Relaxed structures from a DFT study of gaseous GaH2F; name: fluorodihydridogallium

They can include metastable forms and fragments. An ion may have rearranged or come apart. Learned potentials proposed many of the starting structures.

The neutral form of GaH2F (1 F, 1 Ga and 2 H atoms, singlet), relaxed in ωB97X-D3(BJ):
4
pbc="F F F"
Ga 0.056 -0.094 -0.061
H 1.574 -0.223 0.238
H -0.898 -0.918 -0.965
F -0.732 1.235 0.788

The cation of GaH2F (1 F, 1 Ga and 2 H atoms, charge +1, doublet), relaxed in ωB97X-D3(BJ):
4
pbc="F F F"
Ga -0.187 -0.709 -1.054
H 0.382 -0.139 1.848
H -0.4 0.717 -1.765
F 0.206 0.132 0.97

The anion of GaH2F (1 F, 1 Ga and 2 H atoms, charge -1, doublet), relaxed in ωB97X-D3(BJ):
4
pbc="F F F"
Ga 0.119 0.198 -0.378
H 1.521 -0.315 0.26
H -0.872 -0.996 -0.854
F -0.769 1.113 0.972
